Relaxed point defects in Mo2Ni3WPd3 (Pmmm)

Each is one defect in a periodic cell, named by the atoms that it adds and removes. Nearby atoms may have rearranged, and its site needn't be the most stable one. Unless it was free, the lattice is the bulk crystal's, which may come from another functional.

One Ni vacancy (Mo16Ni23Pd24W8), relaxed in r2SCAN:
71
Lattice="-5.3928 0 7.9929 0 0 15.9858 0 11.2425 0" pbc="T T T"
W -1.344 1.66 3.993
Mo -1.344 5.596 3.992
W -1.34 9.596 3.992
Pd -2.699 3.595 5.338
Pd -2.692 7.646 5.347
Pd -0.01 7.65 5.348
Ni -2.7 0.001 5.386
Ni -0.002 11.23 5.415
Ni -4.045 1.724 6.608
Ni -1.335 1.748 6.682
Pd -4.045 5.632 6.666
Pd -1.356 5.589 6.671
Ni -4.045 9.509 6.697
Ni -1.386 9.537 6.694
Mo -5.352 0.063 8.011
Mo -2.737 0.063 8.011
Mo -5.294 3.497 7.997
Mo -2.795 3.497 7.997
Mo -2.644 7.683 7.997
Mo -0.069 7.687 7.992
Ni -1.322 1.736 9.306
Pd -4.045 5.607 9.329
Pd -1.356 5.598 9.327
Ni -4.045 9.514 9.313
Ni -1.369 9.527 9.315
Ni -5.366 0.046 10.575
Ni -2.723 0.046 10.575
Pd -5.375 3.531 10.614
Pd -2.715 3.531 10.614
Pd -5.39 7.643 10.64
Pd -2.699 7.643 10.64
Pd -0.011 7.649 10.64
W -4.045 1.639 12.041
W -1.352 1.66 11.986
Mo -4.045 5.627 11.983
Mo -1.353 5.596 11.985
W -4.045 9.583 11.981
W -1.356 9.596 11.985
Pd -5.387 3.602 13.333
Pd -2.702 3.602 13.333
Pd -0.005 7.646 13.34
Pd -2.687 7.65 13.341
Ni -2.694 11.23 13.408
Ni -4.045 1.726 14.646
Ni -1.361 1.748 14.675
Pd -4.045 5.645 14.657
Pd -1.34 5.589 14.664
Ni -4.045 9.477 14.677
Ni -1.31 9.537 14.687
Mo -5.323 3.562 15.982
Mo -2.766 3.562 15.982
Mo -2.628 7.687 15.985
Mo -0.052 7.683 15.99
Mo -5.381 11.232 15.987
Mo -2.708 11.232 15.987
Ni -4.045 1.726 17.304
Ni -1.375 1.736 17.299
Pd -4.045 5.649 17.315
Pd -1.341 5.598 17.32
Ni -4.045 9.479 17.299
Ni -1.327 9.527 17.307
Pd -5.392 3.6 18.625
Pd -2.698 3.6 18.625
Pd -2.686 7.649 18.633
Ni -5.388 11.229 18.582
Ni -2.701 11.229 18.582
W -4.045 1.66 19.961
Mo -4.045 5.64 19.984
W -4.045 9.567 19.984
Pd -5.391 3.595 21.324
Ni -5.389 0.001 21.372
